Relaxed point defects in Lu2Sn2O7 (Fd-3m)

Each is one defect in a periodic cell, named by the atoms that it adds and removes. Nearby atoms may have rearranged, and its site needn't be the most stable one. Unless it was free, the lattice is the bulk crystal's, which may come from another functional.

One O vacancy (Lu16O55Sn16), relaxed in r2SCANh:
87
Lattice="0 10.2769 0 -10.2769 0 0 -10.2769 10.2769 10.2769" pbc="T T T"
Lu -10.269 0.008 0.006
Lu -2.607 7.739 0.013
Sn -7.664 7.758 0.033
Sn -5.08 0.192 0.19
O -1.22 3.833 0.896
O -6.447 9.136 1.023
O -3.797 3.581 1.248
O -8.972 4.263 1.225
O -8.924 1.285 1.284
O -1.68 1.285 1.284
O -11.242 6.424 1.284
O -6.734 6.424 1.284
O -3.864 6.424 1.284
O -8.972 8.585 1.343
O -3.797 9.267 1.319
O -6.447 3.712 1.544
O -11.496 9.014 1.671
Sn -5.08 2.379 2.377
Sn -7.664 5.09 2.534
Lu -10.269 2.563 2.562
Lu -2.607 5.108 2.554
Sn -10.282 7.656 2.586
Lu -5.118 7.717 2.574
Sn -12.816 10.253 2.593
Lu -7.863 10.15 2.696
O -8.988 6.357 3.466
O -3.797 11.527 3.579
O -6.447 11.823 3.71
O -11.565 3.838 3.837
O -8.6 3.779 3.777
O -4.295 3.776 3.775
O -6.43 6.027 3.847
O -11.496 11.175 3.832
O -11.557 6.773 3.877
O -9.36 8.938 3.908
O -6.427 8.949 3.897
O -13.765 8.969 3.877
O -14.119 6.39 4.207
O -8.972 11.503 4.261
Lu -10.282 5.127 5.125
Sn -5.133 5.096 5.094
Lu -15.395 10.272 5.129
Lu -12.883 12.833 5.107
Sn -7.664 12.813 5.088
Sn -12.852 7.693 5.153
Lu -7.672 7.67 5.176
Sn -10.282 10.26 5.19
O -6.43 14.125 6.025
O -11.557 8.97 6.073
O -16.301 6.424 6.422
O -11.924 6.424 6.422
O -9.004 6.424 6.422
O -14.141 11.562 6.422
O -11.242 11.562 6.422
O -6.734 11.562 6.422
O -8.988 13.745 6.355
O -14.119 14.485 6.388
O -14.119 8.639 6.456
O -8.988 9.38 6.489
O -16.707 8.999 6.819
O -11.557 14.155 6.772
Lu -10.282 7.721 7.719
Lu -12.883 10.292 7.738
Lu -15.395 12.852 7.715
Sn -10.282 12.864 7.655
Sn -12.852 15.432 7.691
Lu -7.672 15.455 7.668
Sn -15.41 7.752 7.75
Sn -17.941 10.312 7.756
O -8.972 11.621 8.583
O -14.119 16.735 8.638
O -16.704 14.176 8.947
O -9.36 14.186 8.937
O -11.565 9.009 9.008
O -11.496 11.95 9.013
O -13.765 14.155 8.968
O -11.557 16.351 8.968
O -16.707 17.097 8.998
O -18.877 9.069 9.067
O -14.572 9.071 9.07
O -16.724 11.302 9.134
O -14.074 11.598 9.265
O -19.265 16.768 9.378
Lu -18.14 12.975 10.148
Sn -12.816 12.872 10.251
Lu -15.395 15.408 10.271
Sn -10.282 15.468 10.259
